Relaxed structures from a DFT study of HexSH adsorbed on TiN(111), with a full layer of NH in the places of the next N

They can include metastable forms and reference structures, such as a clean host or a free molecule. Learned potentials proposed many of the starting structures, and made any amorphous part.

A slab (C6H33N76O19STi76), relaxed in vdW-DF2 with the first 76 atoms held:
211
Lattice="13.3432 0 0 -6.6716 11.5556 0 0 0 34.8432" pbc="T T F"
O 1.756 0.203 5.124
O 7.023 0.811 5.124
O 12.289 1.419 5.124
O 4.214 2.027 5.124
O 9.48 2.636 5.124
O 1.405 3.243 5.124
O 6.671 3.852 5.124
O -1.405 4.46 5.124
O 3.862 5.069 5.124
O 9.13 5.676 5.124
O 1.054 6.285 5.124
O 6.321 6.893 5.124
O -1.756 7.5 5.124
O 3.511 8.109 5.124
O -4.564 8.717 5.124
O 0.702 9.326 5.124
O 5.97 9.933 5.124
O -2.107 10.542 5.124
O 3.16 11.15 5.124
Ti 3.511 0.406 6.098
Ti 8.778 1.014 6.098
Ti 0.702 1.622 6.098
Ti 5.97 2.23 6.098
Ti 11.236 2.838 6.098
Ti 3.16 3.446 6.098
Ti 8.427 4.055 6.098
Ti 0.351 4.663 6.098
Ti 5.618 5.271 6.098
Ti -2.457 5.879 6.098
Ti 2.809 6.487 6.098
Ti 8.076 7.096 6.098
Ti 0 7.703 6.098
Ti 5.267 8.312 6.098
Ti -2.809 8.92 6.098
Ti 2.458 9.529 6.098
Ti -5.618 10.136 6.098
Ti -0.352 10.745 6.098
Ti 4.916 11.353 6.098
N 0 0 7.348
N 5.268 0.609 7.348
N 10.534 1.216 7.348
N 2.458 1.824 7.348
N 7.725 2.433 7.348
N -0.352 3.041 7.348
N 4.916 3.649 7.348
N 10.183 4.257 7.348
N 2.107 4.866 7.348
N 7.373 5.473 7.348
N -0.702 6.082 7.348
N 4.564 6.69 7.348
N -3.511 7.299 7.348
N 1.756 7.906 7.348
N 7.023 8.515 7.348
N -1.054 9.123 7.348
N 4.214 9.73 7.348
N -3.862 10.339 7.348
N 1.405 10.947 7.348
Ti 1.756 0.203 8.597
Ti 7.023 0.811 8.597
Ti 12.289 1.419 8.597
Ti 4.214 2.027 8.597
Ti 9.48 2.636 8.597
Ti 1.405 3.243 8.597
Ti 6.671 3.852 8.597
Ti -1.405 4.46 8.597
Ti 3.862 5.069 8.597
Ti 9.13 5.676 8.597
Ti 1.054 6.285 8.597
Ti 6.321 6.893 8.597
Ti -1.756 7.5 8.597
Ti 3.511 8.109 8.597
Ti -4.564 8.717 8.597
Ti 0.702 9.326 8.597
Ti 5.97 9.933 8.597
Ti -2.107 10.542 8.597
Ti 3.16 11.15 8.597
N 3.511 0.406 9.847
N 8.778 1.013 9.847
N 0.703 1.622 9.847
N 5.969 2.23 9.847
N 11.237 2.839 9.847
N 3.16 3.446 9.847
N 8.428 4.055 9.846
N 0.352 4.663 9.846
N 5.618 5.271 9.847
N -2.458 5.88 9.847
N 2.81 6.487 9.847
N 8.077 7.095 9.847
N 0 7.704 9.847
N 5.267 8.312 9.847
N -2.809 8.92 9.847
N 2.458 9.528 9.847
N -5.618 10.136 9.847
N -0.352 10.744 9.847
N 4.916 11.353 9.846
Ti 0 0.001 11.098
Ti 5.267 0.607 11.103
Ti 10.535 1.217 11.101
Ti 2.459 1.825 11.1
Ti 7.726 2.435 11.096
Ti -0.349 3.041 11.101
Ti 4.915 3.651 11.099
Ti 10.184 4.258 11.1
Ti 2.107 4.867 11.103
Ti 7.374 5.473 11.102
Ti -0.702 6.08 11.1
Ti 4.566 6.689 11.101
Ti -3.511 7.298 11.101
Ti 1.757 7.906 11.1
Ti 7.024 8.513 11.098
Ti -1.054 9.122 11.104
Ti 4.216 9.731 11.102
Ti -3.86 10.339 11.103
Ti 1.405 10.945 11.099
N 1.756 0.204 12.344
N 7.023 0.811 12.341
N 12.291 1.418 12.345
N 4.212 2.027 12.344
N 9.48 2.637 12.343
N 1.405 3.243 12.347
N 6.672 3.852 12.344
N -1.404 4.46 12.346
N 3.863 5.068 12.346
N 9.13 5.676 12.347
N 1.054 6.283 12.345
N 6.32 6.893 12.346
N -1.757 7.5 12.345
N 3.511 8.109 12.346
N -4.564 8.715 12.345
N 0.703 9.326 12.345
N 5.968 9.934 12.344
N 3.16 11.149 12.345
N -2.108 10.541 12.351
Ti 3.512 0.405 13.623
Ti 8.775 1.016 13.606
Ti 0.702 1.621 13.616
Ti 5.971 2.234 13.605
Ti 11.239 2.841 13.609
Ti 3.161 3.444 13.615
Ti 8.43 4.055 13.616
Ti 0.353 4.663 13.616
Ti 5.619 5.271 13.616
Ti -2.456 5.882 13.615
Ti 2.811 6.487 13.614
Ti 8.077 7.097 13.616
Ti 0.006 7.699 13.603
Ti 5.268 8.31 13.612
Ti -2.81 8.922 13.621
Ti 2.457 9.529 13.617
Ti -5.624 10.135 13.599
Ti -0.356 10.745 13.617
Ti 4.915 11.353 13.617
N 5.271 0.615 14.686
N 10.532 1.217 14.68
N 2.458 1.822 14.699
N 7.726 2.43 14.694
N -0.352 3.04 14.695
N 4.918 3.647 14.693
N 10.184 4.255 14.695
N 2.107 4.865 14.695
N 7.375 5.473 14.695
N -0.701 6.083 14.695
N 4.565 6.69 14.695
N -3.511 7.299 14.699
N 1.755 7.907 14.696
N 7.023 8.516 14.692
N -1.051 9.119 14.694
N 4.213 9.732 14.696
N -3.869 10.338 14.694
N 1.402 10.95 14.69
N 6.671 11.553 14.692
H 5.295 0.66 15.705
H 10.526 1.237 15.696
H 2.462 1.824 15.719
H 7.714 2.431 15.714
H -0.351 3.037 15.715
H 4.922 3.636 15.713
H 10.189 4.256 15.715
H 2.112 4.861 15.714
H 7.375 5.471 15.714
H -0.697 6.08 15.714
H 4.569 6.688 15.715
H -3.516 7.295 15.719
H 1.763 7.896 15.715
H 7.027 8.521 15.712
H -1.006 9.047 15.709
H 4.227 9.716 15.715
H -3.947 10.325 15.71
H 1.396 10.968 15.707
H -6.647 11.54 15.712
H -2.094 10.409 16.913
H 11.859 0.68 17.342
H 0.55 9.662 17.447
H 2.917 10.917 17.379
H 9.596 1.848 17.594
H 7.373 0.537 17.845
S -2.176 11.033 18.109
C 11.554 1.182 18.265
H 11.982 2.188 18.25
C 2.694 11.385 18.347
C 10.018 1.227 18.394
C 0.51 10.026 18.481
C 1.168 11.419 18.572
H -1.31 8.931 18.973
C -0.939 9.956 18.999
H 12 0.638 19.102
H 1.095 9.315 19.08
H 3.158 10.747 19.111
H 9.748 1.719 19.336
H 7.636 0.291 19.562
H -0.991 10.302 20.034
